Relaxed structures from a DFT study of these cases:
- Hf in place of one Ru atom in the top plane of the Ru(0001) surface
- Hf in place of one Ru atom 2.1 Å below the Ru(0001) surface
- Hf in place of one Ru atom 4.2 Å below the Ru(0001) surface

They can include metastable forms, forms that only their symmetry keeps from distorting, and reference structures, such as a clean host or a free molecule. Many lattices were held, and may come from another functional. Learned potentials proposed many of the starting structures, and made any amorphous part.

A slab (1 Hf and 53 Ru atoms), relaxed in rev-vdW-DF2 with the first 18 atoms held:
54
Lattice="8.127 0 0 -4.0635 7.0382 0 0 0 24.2" pbc="T T F"
Ru 0 1.564 5.5
Ru 2.709 1.564 5.5
Ru 5.418 1.564 5.5
Ru -1.355 3.91 5.5
Ru 1.354 3.91 5.5
Ru 4.064 3.91 5.5
Ru -2.709 6.256 5.5
Ru 0 6.256 5.5
Ru 2.709 6.256 5.5
Ru 1.355 0.782 7.637
Ru 4.064 0.782 7.637
Ru 6.772 0.782 7.637
Ru 0 3.128 7.637
Ru 2.709 3.128 7.637
Ru 5.418 3.128 7.637
Ru -1.355 5.474 7.637
Ru 1.355 5.474 7.637
Ru 4.064 5.474 7.637
Ru -0.001 1.564 9.76
Ru 2.71 1.564 9.761
Ru 5.418 1.565 9.752
Ru -1.356 3.909 9.751
Ru 1.354 3.907 9.754
Ru 4.065 3.909 9.752
Ru -2.709 6.255 9.76
Ru -0.002 6.257 9.755
Ru 2.711 6.257 9.755
Ru 1.354 0.781 11.934
Ru 4.063 0.784 11.915
Ru 6.773 0.784 11.915
Ru -0.002 3.126 11.915
Ru 2.711 3.125 11.915
Ru 5.418 3.127 11.946
Ru -1.357 5.473 11.915
Ru 1.354 5.473 11.925
Ru 4.066 5.473 11.915
Ru 1.354 3.913 14.045
Ru 0.003 6.253 14.045
Ru 2.705 6.253 14.045
Ru -0.004 1.565 14.073
Ru 2.712 1.565 14.073
Ru 5.418 1.58 14.063
Ru -1.369 3.901 14.063
Ru 4.078 3.901 14.063
Ru -2.709 6.251 14.073
Ru 4.032 0.735 16.123
Ru 6.804 0.735 16.123
Ru 1.354 0.781 16.148
Ru 0.055 3.123 16.123
Ru 2.653 3.123 16.123
Ru -1.331 5.523 16.123
Ru 1.354 5.473 16.094
Ru 4.039 5.523 16.123
Hf 5.418 3.127 16.436

A slab (1 Hf and 53 Ru atoms), relaxed in rev-vdW-DF2 with the first 18 atoms held:
54
Lattice="8.127 0 0 -4.0635 7.0382 0 0 0 24.2" pbc="T T F"
Ru 0 1.564 5.5
Ru 2.709 1.564 5.5
Ru 5.418 1.564 5.5
Ru -1.355 3.91 5.5
Ru 1.354 3.91 5.5
Ru 4.064 3.91 5.5
Ru -2.709 6.256 5.5
Ru 0 6.256 5.5
Ru 2.709 6.256 5.5
Ru 1.355 0.782 7.637
Ru 4.064 0.782 7.637
Ru 6.772 0.782 7.637
Ru 0 3.128 7.637
Ru 2.709 3.128 7.637
Ru 5.418 3.128 7.637
Ru -1.355 5.474 7.637
Ru 1.355 5.474 7.637
Ru 4.064 5.474 7.637
Ru 0.005 1.568 9.745
Ru 2.704 1.568 9.745
Ru -1.348 3.912 9.745
Ru 4.057 3.912 9.745
Ru 0.001 6.249 9.745
Ru 2.708 6.249 9.745
Ru 5.418 1.564 9.779
Ru 1.354 3.91 9.761
Ru -2.709 6.256 9.751
Ru 1.354 0.78 11.935
Ru 4.041 0.768 11.887
Ru 6.795 0.768 11.887
Ru -0.01 3.122 11.938
Ru 2.718 3.122 11.938
Ru 5.418 3.154 11.887
Ru -1.356 5.474 11.935
Ru 1.354 5.485 11.938
Ru 4.065 5.474 11.935
Ru 0.03 1.567 14.094
Ru 2.678 1.567 14.094
Hf 5.418 1.563 14.123
Ru -1.336 3.934 14.094
Ru 1.354 3.909 14.072
Ru 4.044 3.934 14.094
Ru -0.012 6.227 14.094
Ru 2.72 6.226 14.094
Ru -2.709 6.255 14.086
Ru 0.007 3.131 16.141
Ru 2.701 3.131 16.141
Ru 1.354 5.463 16.141
Ru 1.354 0.785 16.15
Ru 4.025 0.759 16.214
Ru 6.81 0.759 16.214
Ru 5.418 3.171 16.214
Ru -1.352 5.471 16.15
Ru 4.06 5.471 16.15

A slab (1 Hf and 53 Ru atoms), relaxed in rev-vdW-DF2 with the first 18 atoms held:
54
Lattice="8.127 0 0 -4.0635 7.0382 0 0 0 24.2" pbc="T T F"
Ru 0 1.564 5.5
Ru 2.709 1.564 5.5
Ru 5.418 1.564 5.5
Ru -1.355 3.91 5.5
Ru 1.354 3.91 5.5
Ru 4.064 3.91 5.5
Ru -2.709 6.256 5.5
Ru 0 6.256 5.5
Ru 2.709 6.256 5.5
Ru 1.355 0.782 7.637
Ru 4.064 0.782 7.637
Ru 6.772 0.782 7.637
Ru 0 3.128 7.637
Ru 2.709 3.128 7.637
Ru 5.418 3.128 7.637
Ru -1.355 5.474 7.637
Ru 1.355 5.474 7.637
Ru 4.064 5.474 7.637
Ru 2.709 1.542 9.726
Ru 1.336 3.921 9.726
Ru 4.082 3.921 9.726
Ru 0.007 1.568 9.767
Ru 5.411 1.568 9.767
Ru -1.354 3.91 9.763
Ru 2.709 6.248 9.768
Ru -2.708 6.255 9.763
Ru -0.001 6.255 9.763
Ru 6.772 0.782 11.948
Hf 2.709 3.127 11.937
Ru 1.331 0.746 11.959
Ru 4.087 0.746 11.959
Ru -0.042 3.124 11.959
Ru 5.46 3.124 11.959
Ru -1.354 5.473 11.963
Ru 1.336 5.511 11.959
Ru 4.082 5.511 11.959
Ru 0.002 1.563 14.098
Ru 5.417 1.563 14.098
Ru -1.354 3.911 14.119
Ru -2.706 6.253 14.119
Ru -0.002 6.253 14.119
Ru 2.709 6.254 14.098
Ru 2.709 1.553 14.154
Ru 1.347 3.913 14.154
Ru 4.072 3.914 14.154
Ru 1.343 0.774 16.182
Ru 4.075 0.774 16.182
Ru 6.773 0.781 16.159
Ru -0.011 3.12 16.182
Ru 2.71 3.127 16.176
Ru 5.429 3.12 16.182
Ru -1.354 5.472 16.17
Ru 1.355 5.486 16.182
Ru 4.064 5.486 16.182
